Relaxed crystal structures

LaNi12B6 (Cmc21), relaxed in r2SCAN:
{"group": "Cmc2_1", "cell": {"a": 9.541, "b": 7.353, "c": 11.003}, "sites": [["La", "4a", 0, 0.1675, -0.0008], ["Ni", "4a", 0, 0.2251, 0.3989], ["Ni", "4a", 0, 0.4289, 0.5843], ["Ni", "8b", 0.1338, 0.0131, 0.2427], ["Ni", "8b", 0.1334, 0.3286, 0.7634], ["Ni", "8b", 0.1329, 0.3421, 0.2251], ["Ni", "8b", 0.1815, 0.1889, 0.5621], ["Ni", "8b", 0.1896, 0.4658, 0.4321], ["B", "4a", 0, 0.1642, 0.6682], ["B", "4a", 0, 0.4862, 0.3364], ["B", "8b", 0.2053, 0.1906, 0.3777], ["B", "8b", 0.2127, 0.4646, 0.6127]]}

ScPd12B6 (Cmc21), relaxed in r2SCAN:
{"group": "Cmc2_1", "cell": {"a": 10.503, "b": 8.167, "c": 11.655}, "sites": [["Sc", "4a", 0, 0.1133, 0.0105], ["Pd", "4a", 0, 0.2609, 0.3984], ["Pd", "4a", 0, 0.5718, 0.5041], ["Pd", "8b", 0.1331, 0.0509, 0.2343], ["Pd", "8b", 0.1307, 0.2989, 0.7986], ["Pd", "8b", 0.13, 0.3812, 0.213], ["Pd", "8b", 0.1625, 0.1896, 0.5752], ["Pd", "8b", 0.2376, 0.4402, 0.4372], ["B", "4a", 0, 0.1394, 0.6985], ["B", "4a", 0, 0.504, 0.3259], ["B", "8b", 0.1883, 0.1792, 0.3894], ["B", "8b", 0.2153, 0.4448, 0.6127]]}

ScNi12B6 (Cmc21), relaxed in r2SCAN:
{"group": "Cmc2_1", "cell": {"a": 9.455, "b": 7.266, "c": 10.788}, "sites": [["Sc", "4a", 0, 0.1619, 0.0175], ["Ni", "4a", 0, 0.2128, 0.4013], ["Ni", "4a", 0, 0.4372, 0.5777], ["Ni", "8b", 0.1309, 0.0127, 0.244], ["Ni", "8b", 0.1293, 0.3259, 0.767], ["Ni", "8b", 0.1294, 0.3418, 0.2213], ["Ni", "8b", 0.1833, 0.1842, 0.5621], ["Ni", "8b", 0.1969, 0.4607, 0.4307], ["B", "4a", 0, 0.1644, 0.6573], ["B", "4a", 0, 0.4875, 0.3501], ["B", "8b", 0.2064, 0.1936, 0.3758], ["B", "8b", 0.2168, 0.454, 0.6153]]}

LaPd12B6 (Cmc21), relaxed in r2SCAN:
{"group": "Cmc2_1", "cell": {"a": 10.438, "b": 8.146, "c": 12.078}, "sites": [["La", "4a", 0, 0.1813, 0.0112], ["Pd", "4a", 0, 0.2351, 0.3989], ["Pd", "4a", 0, 0.4383, 0.5827], ["Pd", "8b", 0.135, 0.0299, 0.2369], ["Pd", "8b", 0.1302, 0.3156, 0.7796], ["Pd", "8b", 0.1322, 0.3555, 0.222], ["Pd", "8b", 0.1757, 0.1853, 0.5659], ["Pd", "8b", 0.2079, 0.4561, 0.4357], ["B", "4a", 0, 0.1496, 0.6918], ["B", "4a", 0, 0.4868, 0.3317], ["B", "8b", 0.1998, 0.1858, 0.3815], ["B", "8b", 0.2123, 0.4654, 0.6121]]}

LaPt12B6 (Cmc21), relaxed in r2SCAN:
{"group": "Cmc2_1", "cell": {"a": 10.526, "b": 8.173, "c": 12.418}, "sites": [["La", "4a", 0, 0.1814, 0.0168], ["Pt", "4a", 0, 0.2648, 0.3989], ["Pt", "4a", 0, 0.4593, 0.5744], ["Pt", "8b", 0.1358, 0.0401, 0.2361], ["Pt", "8b", 0.1303, 0.3029, 0.7963], ["Pt", "8b", 0.1359, 0.3648, 0.2202], ["Pt", "8b", 0.1677, 0.1898, 0.5706], ["Pt", "8b", 0.227, 0.4495, 0.4396], ["B", "4a", 0, 0.142, 0.7079], ["B", "4a", 0, 0.4994, 0.3137], ["B", "8b", 0.1911, 0.1815, 0.3888], ["B", "8b", 0.2157, 0.4705, 0.6069]]}

ScPt12B6 (Cmc21), relaxed in r2SCAN:
{"group": "Cmc2_1", "cell": {"a": 10.496, "b": 8.464, "c": 11.625}, "sites": [["Sc", "4a", 0, 0.1341, 0.0258], ["Pt", "4a", 0, 0.2607, 0.3882], ["Pt", "4a", 0, 0.5697, 0.4874], ["Pt", "8b", 0.134, 0.0487, 0.2402], ["Pt", "8b", 0.1322, 0.3086, 0.797], ["Pt", "8b", 0.1286, 0.3773, 0.1933], ["Pt", "8b", 0.1522, 0.1831, 0.577], ["Pt", "8b", 0.247, 0.426, 0.4466], ["B", "4a", 0, 0.1403, 0.708], ["B", "4a", 0, 0.4957, 0.311], ["B", "8b", 0.19, 0.1678, 0.3977], ["B", "8b", 0.2083, 0.42, 0.6223]]}

ScNi12B6 (Cmc21), relaxed in PBEsol:
{"group": "Cmc2_1", "cell": {"a": 9.43, "b": 7.249, "c": 10.746}, "sites": [["Sc", "4a", 0, 0.1615, 0.0151], ["Ni", "4a", 0, 0.2101, 0.4021], ["Ni", "4a", 0, 0.4393, 0.5765], ["Ni", "8b", 0.1305, 0.0112, 0.245], ["Ni", "8b", 0.1287, 0.3263, 0.767], ["Ni", "8b", 0.1292, 0.3407, 0.221], ["Ni", "8b", 0.1841, 0.1843, 0.5621], ["Ni", "8b", 0.1979, 0.4606, 0.4305], ["B", "4a", 0, 0.1655, 0.6554], ["B", "4a", 0, 0.486, 0.3509], ["B", "8b", 0.2066, 0.1943, 0.3753], ["B", "8b", 0.2173, 0.4531, 0.6158]]}
